Relaxed structures: Fm-3m LiBr(100) on I41/a BaWO4(001)

2 cells of LiBr(100) on 1 of BaWO4(001), with [010] along [100]; the film is strained by +3.1% and +3.1% in the plane and −1.7% along its normal. The learned potential PET-MAD placed the film on the substrate, for up to three pairs of terminations. DFT then relaxed up to 6 Å on each side of the interface, with the rest of the substrate held and the rest of the film rigid, and the same atoms of each slab alone.

The interface (6 Ba, 14 Br, 14 Li, 24 O and 6 W atoms), relaxed in r2SCAN+rVV10:
64
Lattice="5.609 0 0 0 5.609 0 0 0 50.4" pbc="T T F"
O 4.385 2.014 7.42
O 1.208 3.602 7.419
Ba 2.805 5.607 8.34
W 5.605 2.802 8.424
O 0.81 1.493 9.359
O 4.795 4.106 9.37
O 3.533 1.507 10.495
O 2.076 4.098 10.494
Ba 0.001 0 11.481
W 2.805 2.803 11.483
O 1.509 2.088 12.481
O 4.1 3.521 12.481
O 4.1 0.717 13.621
O 1.509 4.892 13.621
W 2.804 0 14.621
Ba 0 2.804 14.621
O 2.088 1.295 15.621
O 3.521 4.314 15.621
O 4.892 1.295 16.761
O 0.717 4.314 16.761
W 0 0 17.761
Ba 2.804 2.804 17.761
O 1.295 0.717 18.761
O 4.314 4.892 18.761
O 4.314 2.088 19.901
O 1.295 3.521 19.901
W 0.001 2.804 20.902
Ba 2.806 5.608 20.891
O 0.739 1.508 21.885
O 4.875 4.101 21.886
O 3.649 1.573 22.976
O 1.969 4.037 22.98
Ba 0.004 0.001 24.042
W 2.81 2.804 23.964
O 1.634 1.914 24.957
O 3.991 3.69 24.957
Br 4.278 1.235 26.938
Li 1.518 1.638 26.915
Li 4.108 3.964 26.915
Br 1.35 4.37 26.936
Li 4.238 1.345 29.606
Br 1.43 1.445 29.594
Br 4.2 4.161 29.593
Li 1.375 4.27 29.604
Li 1.412 1.401 32.262
Br 4.217 1.401 32.262
Br 1.412 4.206 32.262
Li 4.217 4.206 32.262
Br 1.412 1.401 34.936
Li 4.217 1.401 34.936
Li 1.412 4.206 34.936
Br 4.217 4.206 34.936
Li 1.412 1.401 37.609
Br 4.217 1.401 37.609
Br 1.412 4.206 37.609
Li 4.217 4.206 37.609
Br 1.411 1.399 40.243
Br 4.216 4.203 40.243
Li 4.232 1.411 40.322
Li 1.428 4.216 40.322
Li 1.415 1.406 42.778
Li 4.219 4.21 42.778
Br 4.219 1.4 42.993
Br 1.414 4.205 42.993

The strained slab of Fm-3m LiBr(100) alone (14 Br and 14 Li atoms), relaxed in r2SCAN+rVV10:
28
Lattice="5.609 0 0 0 5.609 0 0 0 30.24" pbc="T T F"
Br 4.221 1.401 7.063
Br 1.416 4.206 7.063
Li 1.415 1.403 7.278
Li 4.219 4.208 7.278
Li 4.22 1.403 9.733
Li 1.416 4.208 9.733
Br 1.417 1.402 9.813
Br 4.221 4.206 9.813
Li 1.415 1.402 12.446
Br 4.22 1.402 12.446
Br 1.415 4.207 12.446
Li 4.22 4.207 12.446
Br 1.415 1.402 15.12
Li 4.22 1.402 15.12
Li 1.415 4.207 15.12
Br 4.22 4.207 15.12
Li 1.415 1.402 17.793
Br 4.22 1.402 17.793
Br 1.415 4.207 17.793
Li 4.22 4.207 17.793
Br 1.414 1.4 20.427
Br 4.219 4.205 20.427
Li 4.235 1.413 20.507
Li 1.431 4.217 20.507
Li 1.418 1.407 22.962
Li 4.222 4.212 22.962
Br 4.222 1.402 23.177
Br 1.417 4.206 23.177
